Relaxed surfaces of TiO (C2/m)

Miller indices refer to the conventional cell with roughly a = 9.3 Å, b = 4.1 Å, c = 5.9 Å, beta = 107.5°. A slab's termination, or an adsorbate's site, needn't be the most stable one. Unless it was free, the lattice is the bulk crystal's, which may come from another functional.

A (010) slab (50 O and 50 Ti atoms), relaxed in r2SCAN:
100
Lattice="5.8487 0 0 0.2258 17.7313 0 0 0 22.957" pbc="T T F"
O 4.441 4.434 7.132
O 1.63 13.299 7.132
O 1.535 1.625 7.311
O 4.268 1.607 7.325
O 1.498 7.242 7.311
O 4.614 7.26 7.325
O 1.457 10.472 7.325
O 4.573 10.491 7.311
O 1.803 16.126 7.325
O 4.536 16.108 7.311
Ti 2.882 3.18 7.399
Ti 0.152 5.686 7.399
Ti 5.919 12.046 7.399
Ti 3.189 14.552 7.399
Ti 2.922 0.001 7.474
Ti 5.861 2.901 7.471
Ti 3.021 5.966 7.471
Ti 5.96 8.866 7.474
Ti 3.05 11.767 7.471
Ti 0.21 14.832 7.471
O 5.847 0.001 9.416
Ti 1.502 1.306 9.39
Ti 4.33 1.374 9.392
O 0.043 2.878 9.419
O 2.914 2.921 9.413
Ti 1.517 4.434 9.401
O 0.119 5.947 9.413
O 2.99 5.989 9.419
Ti 4.552 7.493 9.392
Ti 1.532 7.561 9.39
O 3.035 8.867 9.416
Ti 1.519 10.24 9.392
Ti 4.539 10.172 9.39
O 3.081 11.744 9.419
O 5.952 11.786 9.413
Ti 4.554 13.299 9.401
O 3.156 14.812 9.413
O 6.028 14.855 9.419
Ti 1.741 16.359 9.392
Ti 4.569 16.427 9.39
Ti 2.923 0.001 11.478
O 1.548 1.552 11.478
O 4.324 1.571 11.478
Ti 0.058 2.985 11.479
Ti 2.912 3.175 11.478
O 4.441 4.434 11.478
Ti 0.122 5.693 11.479
Ti 2.976 5.882 11.478
O 1.486 7.316 11.479
O 4.559 7.297 11.479
Ti 5.96 8.866 11.478
O 1.512 10.436 11.478
O 4.585 10.417 11.478
Ti 3.095 11.851 11.479
Ti 5.949 12.04 11.478
O 1.63 13.299 11.478
Ti 3.159 14.558 11.479
Ti 6.013 14.748 11.478
O 1.747 16.162 11.479
O 4.523 16.181 11.479
O 5.847 0.001 13.541
O 0.043 2.878 13.538
O 2.914 2.921 13.544
O 0.119 5.947 13.544
O 2.99 5.989 13.538
O 3.036 8.866 13.541
O 3.081 11.744 13.538
O 5.952 11.786 13.544
O 3.156 14.812 13.544
O 6.028 14.855 13.538
Ti 1.502 1.306 13.567
Ti 4.33 1.374 13.565
Ti 1.517 4.434 13.556
Ti 4.552 7.493 13.565
Ti 1.532 7.561 13.567
Ti 1.519 10.24 13.565
Ti 4.539 10.172 13.567
Ti 4.554 13.299 13.556
Ti 1.741 16.359 13.565
Ti 4.569 16.427 13.567
Ti 2.923 0.001 15.483
Ti 5.861 2.901 15.486
Ti 3.021 5.966 15.486
Ti 5.96 8.867 15.483
Ti 3.05 11.767 15.486
Ti 0.21 14.832 15.486
O 1.535 1.625 15.646
O 4.268 1.607 15.632
Ti 2.882 3.181 15.558
Ti 0.152 5.687 15.558
O 1.498 7.242 15.646
O 4.614 7.261 15.632
O 1.457 10.473 15.632
O 4.573 10.491 15.646
Ti 5.919 12.046 15.558
Ti 3.189 14.553 15.558
O 1.803 16.126 15.632
O 4.536 16.108 15.646
O 4.441 4.434 15.825
O 1.63 13.299 15.825

A (20-1) slab (30 O and 30 Ti atoms), relaxed in r2SCAN with the first 20 atoms held:
60
Lattice="6.6065 0 0 -2.5779 7.8431 0 0 0 25.29" pbc="T T F"
O 0.074 0.02 11.481
O -1.215 3.941 11.481
Ti 2.093 0.683 11.58
Ti -0.458 2.018 11.598
Ti 3.354 3.27 11.562
Ti 0.804 4.605 11.58
Ti -1.747 5.939 11.598
Ti 2.065 7.192 11.562
O 4.111 1.347 11.679
O 2.822 5.268 11.679
Ti 1.358 2.614 13.482
Ti 0.069 6.535 13.482
O 2.2 0.718 13.649
O -0.518 1.996 13.646
O 3.37 3.275 13.642
O 0.911 4.639 13.649
O -1.807 5.918 13.646
O 2.081 7.197 13.642
Ti 4.212 1.379 13.809
Ti 2.923 5.3 13.809
O 4.054 1.328 7.163
O 1.341 2.609 7.222
O 2.765 5.25 7.163
O 0.052 6.53 7.222
Ti 2.041 0.666 7.544
Ti 0.752 4.588 7.544
Ti -0.637 1.958 7.559
Ti 3.382 3.28 7.593
Ti -1.926 5.88 7.559
Ti 2.093 7.202 7.593
Ti 1.484 2.656 9.402
Ti 5.297 3.91 9.353
Ti 0.195 6.578 9.402
Ti 4.008 7.832 9.353
O 2.029 0.663 9.531
O 3.391 3.283 9.541
O 0.74 4.584 9.531
O 2.102 7.204 9.541
O -0.518 1.998 9.561
O -1.807 5.919 9.561
O 1.487 2.656 15.611
O 0.198 6.578 15.611
O 0.196 0.061 15.736
Ti -0.535 1.993 15.73
Ti 3.487 3.311 15.72
O -1.093 3.982 15.736
Ti -1.824 5.915 15.73
Ti 2.198 7.232 15.72
Ti 2.247 0.734 15.756
Ti 0.958 4.655 15.756
Ti 4.025 1.317 17.633
Ti 2.736 5.238 17.633
Ti 0.368 0.114 17.737
Ti -0.921 4.035 17.737
O 2.184 0.708 17.804
O -0.591 1.966 17.804
O 3.696 3.38 17.794
O 0.895 4.63 17.804
O -1.88 5.888 17.804
O 2.407 7.301 17.794
